Relaxed crystal structures

Sc3ZrN4 (Cmmm), relaxed in r2SCAN+rVV10:
{"group": "Cmmm", "cell": {"a": 6.378, "b": 9.011, "c": 3.19}, "sites": [["Sc", "2a", 0, 0, 0], ["Sc", "4f", 0.25, 0.25, 0.5], ["Zr", "2b", 0.5, 0, 0], ["N", "4h", 0.2509, 0, 0.5], ["N", "4i", 0, 0.2511, 0]]}

Zr2N2Te (P63/mmc), relaxed in r2SCAN+rVV10:
{"group": "P6_3/mmc", "cell": {"a": 3.694, "c": 14.053}, "sites": [["Zr", "4f", "1/3", "2/3", 0.0909], ["N", "4f", "1/3", "2/3", 0.9373], ["Te", "2b", 0, 0, 0.25]]}

Zr2N2Te (I4/mmm), relaxed in r2SCAN+rVV10:
{"group": "I4/mmm", "cell": {"a": 3.791, "c": 12.044}, "sites": [["Zr", "4e", 0, 0, 0.33], ["N", "4d", 0, 0.5, 0.25], ["Te", "2a", 0, 0, 0]]}

KZr4N5 (R-3m), relaxed in r2SCAN+rVV10:
{"group": "R-3m", "cell": {"a": 3.27, "c": 42.914}, "sites": [["K", "3a", 0, 0, 0], ["Zr", "6c", 0, 0, 0.4056], ["Zr", "6c", 0, 0, 0.1962], ["N", "6c", 0, 0, 0.284], ["N", "6c", 0, 0, 0.1055], ["N", "3b", 0, 0, 0.5]]}

RbZr4N5 (R-3m), relaxed in r2SCAN+rVV10:
{"group": "R-3m", "cell": {"a": 3.276, "c": 43.837}, "sites": [["Rb", "3a", 0, 0, 0], ["Zr", "6c", 0, 0, 0.4076], ["Zr", "6c", 0, 0, 0.1956], ["N", "6c", 0, 0, 0.2814], ["N", "6c", 0, 0, 0.1069], ["N", "3b", 0, 0, 0.5]]}

CsZr4N5 (R-3m), relaxed in r2SCAN+rVV10:
{"group": "R-3m", "cell": {"a": 3.296, "c": 44.825}, "sites": [["Cs", "3a", 0, 0, 0], ["Zr", "6c", 0, 0, 0.4098], ["Zr", "6c", 0, 0, 0.195], ["N", "6c", 0, 0, 0.2783], ["N", "6c", 0, 0, 0.1085], ["N", "3b", 0, 0, 0.5]]}

CsScZr3N5 (R3m), relaxed in r2SCAN+rVV10:
{"group": "R3m", "cell": {"a": 3.283, "c": 44.691}, "sites": [["Cs", "3a", 0, 0, 0], ["Zr", "3a", 0, 0, 0.4098], ["Zr", "3a", 0, 0, 0.5897], ["Zr", "3a", 0, 0, 0.1946], ["Sc", "3a", 0, 0, 0.8032], ["N", "3a", 0, 0, 0.2781], ["N", "3a", 0, 0, 0.7213], ["N", "3a", 0, 0, 0.1086], ["N", "3a", 0, 0, 0.8906], ["N", "3a", 0, 0, 0.4994]]}

CsZr4N5 (P-6m2), relaxed in r2SCAN+rVV10:
{"group": "P-6m2", "cell": {"a": 3.293, "c": 15.095}, "sites": [["Cs", "1a", 0, 0, 0], ["Zr", "2i", "2/3", "1/3", 0.2269], ["Zr", "2h", "1/3", "2/3", 0.4081], ["N", "2h", "1/3", "2/3", 0.1629], ["N", "2g", 0, 0, 0.3233], ["N", "1f", "2/3", "1/3", 0.5]]}

CsZr4N5 (R3m), relaxed in r2SCAN+rVV10:
{"group": "R3m", "cell": {"a": 3.286, "c": 45.033}, "sites": [["Cs", "3a", 0, 0, 0], ["Zr", "3a", 0, 0, 0.4088], ["Zr", "3a", 0, 0, 0.804], ["Zr", "3a", 0, 0, 0.5274], ["Zr", "3a", 0, 0, 0.2565], ["N", "3a", 0, 0, 0.7201], ["N", "3a", 0, 0, 0.1067], ["N", "3a", 0, 0, 0.1683], ["N", "3a", 0, 0, 0.8909], ["N", "3a", 0, 0, 0.6108]]}

CsZr4N5 (R-3m), relaxed in r2SCAN:
{"group": "R-3m", "cell": {"a": 3.304, "c": 45.009}, "sites": [["Cs", "3a", 0, 0, 0], ["Zr", "6c", 0, 0, 0.41], ["Zr", "6c", 0, 0, 0.1949], ["N", "6c", 0, 0, 0.278], ["N", "6c", 0, 0, 0.1086], ["N", "3b", 0, 0, 0.5]]}

CsZr4N5 (Cmmm), relaxed in r2SCAN+rVV10:
{"group": "Cmmm", "cell": {"a": 4.546, "b": 16.7, "c": 4.041}, "sites": [["Cs", "2c", 0.5, 0, 0.5], ["Zr", "4i", 0, 0.1217, 0], ["Zr", "4j", 0, 0.3099, 0.5], ["N", "2a", 0, 0, 0], ["N", "4i", 0, 0.3521, 0], ["N", "4j", 0, 0.1795, 0.5]]}

CsZr4N5 (R-3m), relaxed in r2SCAN+rVV10:
{"group": "R-3m", "cell": {"a": 3.287, "c": 90.046}, "sites": [["Cs", "6c", 0, 0, 0.0538], ["Zr", "6c", 0, 0, 0.3492], ["Zr", "6c", 0, 0, 0.7587], ["Zr", "6c", 0, 0, 0.4564], ["Zr", "6c", 0, 0, 0.8181], ["N", "3a", 0, 0, 0], ["N", "6c", 0, 0, 0.6933], ["N", "6c", 0, 0, 0.4146], ["N", "6c", 0, 0, 0.1078], ["N", "6c", 0, 0, 0.1386], ["N", "3b", 0, 0, 0.5]]}
